Relaxed point defects in Hg2Cd2ZnSe5 (I-4m2)

Each is one defect in a periodic cell, named by the atoms that it adds and removes. Nearby atoms may have rearranged, and its site needn't be the most stable one. Unless it was free, the lattice is the bulk crystal's, which may come from another functional.

One interstitial B atom (BCd10Hg10Se25Zn5, charge +3), relaxed in HSE06:
51
Lattice="8.4785 4.2392 0 4.2392 -8.4785 0 2.1196 2.1196 -15.2136" pbc="T T T"
Zn 10.646 -2.089 -15.191
Se 6.433 -4.201 -13.985
Se 10.633 -4.218 -13.907
Se 6.357 0.064 -13.924
Se 10.626 0.069 -13.924
Se 10.531 4.253 -13.925
Cd 8.495 -0.227 -12.537
Cd 4.193 0.13 -12.472
Cd 12.807 0.13 -12.493
Cd 8.507 -4.074 -12.403
Cd 8.469 4.318 -12.315
Se 4.356 -2.017 -10.901
Se 12.682 -1.965 -10.895
Se 4.059 2.212 -10.891
Se 8.467 -2.053 -10.717
Se 8.44 2.424 -10.324
Hg 10.929 1.572 -9.392
Hg 6.221 -6.638 -9.323
Hg 10.651 -2.264 -9.3
Hg 6.329 -2.348 -9.213
Hg 5.811 1.841 -9.13
B 8.481 3.519 -8.683
Se 11.043 -4.455 -7.793
Se 10.173 3.959 -7.784
Se 6.471 -4.451 -7.703
Se 6.208 -0.173 -7.61
Se 10.57 -0.195 -7.601
Hg 4.322 -4.219 -6.239
Hg 8.366 0.157 -6.19
Hg 8.068 -4.067 -5.717
Hg 4.577 -0.034 -5.561
Hg 8.592 4.361 -5.468
Se 8.52 -1.927 -4.461
Se 4.245 -2.28 -4.426
Se 8.486 2.046 -4.401
Se 4.225 2.202 -4.393
Se 4.276 -6.114 -4.346
Cd 6.403 -2.112 -2.867
Cd 2.14 -2.147 -2.831
Cd 10.604 -2.065 -2.822
Cd 6.362 2.176 -2.813
Cd 6.373 -6.338 -2.738
Se 6.412 -4.18 -1.267
Se 10.612 -4.184 -1.301
Se 2.132 -0.023 -1.298
Se 6.345 0.02 -1.339
Se 10.591 0.026 -1.254
Zn 4.245 -8.468 -0.016
Zn 4.261 -4.188 -0.031
Zn 4.256 0.051 -0.029
Zn 8.435 0.052 -0.036

One interstitial B atom (BCd10Hg10Se25Zn5, charge +1), relaxed in HSE06:
51
Lattice="8.4785 4.2392 0 4.2392 -8.4785 0 2.1196 2.1196 -15.2136" pbc="T T T"
Se 6.338 0.002 -14.059
Se 10.622 -4.181 -13.968
Se 10.579 0.028 -13.972
Se 10.687 4.251 -14.007
Se 6.314 -4.225 -13.949
Cd 8.411 -0.087 -12.494
Cd 8.601 4.246 -12.487
Cd 8.443 -4.115 -12.448
Cd 4.316 0.003 -12.411
Cd 12.659 0.093 -12.385
Se 12.817 -2.085 -10.9
Se 4.604 2.143 -10.874
Se 8.184 2.06 -10.922
Se 8.565 -2.064 -10.788
Se 3.926 -2.05 -10.802
B 6.413 2.832 -10.703
Hg 10.756 -3.593 -9.96
Hg 6.244 -2.177 -9.733
Hg 6.022 -6.099 -8.995
Hg 10.615 2.146 -8.648
Se 10.578 -0.283 -7.95
Se 6.379 -3.963 -7.637
Se 6.377 -0.148 -7.647
Se 2.127 0.193 -7.55
Hg 6.355 2.324 -7.647
Se 10.628 -3.722 -7.217
Hg 4.074 -4.207 -6.266
Hg 8.673 -0.137 -6.192
Hg 4.324 -0.09 -5.973
Hg 8.317 -4.123 -5.818
Hg 8.645 4.344 -5.684
Se 4.182 -2.206 -4.48
Se 8.508 2.026 -4.531
Se 4.241 2.116 -4.479
Se 4.3 -6.131 -4.411
Se 8.429 -1.985 -4.344
Cd 6.395 2.139 -2.95
Cd 6.413 -6.296 -2.853
Cd 2.085 -2.111 -2.884
Cd 6.251 -2.075 -2.864
Cd 10.633 -2.099 -2.911
Se 10.627 -4.226 -1.383
Se 2.112 0.033 -1.36
Se 6.382 -4.191 -1.316
Se 10.595 0.005 -1.348
Se 6.339 0.057 -1.346
Zn 4.238 -8.448 -0.06
Zn 4.233 -4.256 -0.079
Zn 8.521 -4.203 -0.062
Zn 8.476 0.004 -0.079
Zn 4.225 0.072 -0.054

One interstitial B atom (BCd10Hg10Se25Zn5, charge +2, atomic moments summing to 0.6 μB), relaxed in HSE06:
51
Lattice="8.4785 4.2392 0 4.2392 -8.4785 0 2.1196 2.1196 -15.2136" pbc="T T T"
Zn 10.645 -2.1 -15.203
Se 6.429 -4.199 -13.993
Se 10.63 -4.223 -13.916
Se 6.359 0.054 -13.945
Se 10.623 0.062 -13.947
Se 10.535 4.249 -13.939
Cd 8.495 -0.294 -12.574
Cd 4.199 0.093 -12.48
Cd 12.797 0.107 -12.494
Cd 8.505 -4.095 -12.411
Cd 8.472 4.312 -12.335
Se 4.363 -2.031 -10.924
Se 12.693 -1.983 -10.908
Se 4.058 2.197 -10.941
Se 8.48 -2.072 -10.733
Se 8.426 2.456 -10.324
Hg 10.937 1.642 -9.363
Hg 6.237 -6.561 -9.285
Hg 10.667 -2.215 -9.282
Hg 6.339 -2.28 -9.183
Hg 5.829 1.876 -9.179
B 8.474 3.53 -8.673
Se 11.041 -4.433 -7.78
Se 10.176 3.968 -7.798
Se 6.47 -4.423 -7.695
Se 10.571 -0.173 -7.599
Se 6.223 -0.12 -7.616
Hg 4.31 -4.231 -6.214
Hg 8.392 0.113 -6.143
Hg 8.087 -4.113 -5.719
Hg 4.587 -0.035 -5.596
Hg 8.578 4.37 -5.52
Se 4.231 -2.26 -4.413
Se 8.508 -1.97 -4.43
Se 8.481 2.065 -4.391
Se 4.23 2.174 -4.358
Se 4.27 -6.133 -4.321
Cd 2.125 -2.14 -2.827
Cd 6.381 -2.125 -2.847
Cd 10.595 -2.074 -2.809
Cd 6.382 2.175 -2.808
Cd 6.367 -6.354 -2.736
Se 6.404 -4.198 -1.256
Se 10.614 -4.192 -1.29
Se 2.124 -0.028 -1.28
Se 6.339 0.015 -1.333
Se 10.581 0.024 -1.25
Zn 4.243 -8.466 -0.006
Zn 4.248 -4.196 -0.041
Zn 4.256 0.051 -0.03
Zn 8.43 0.05 -0.043
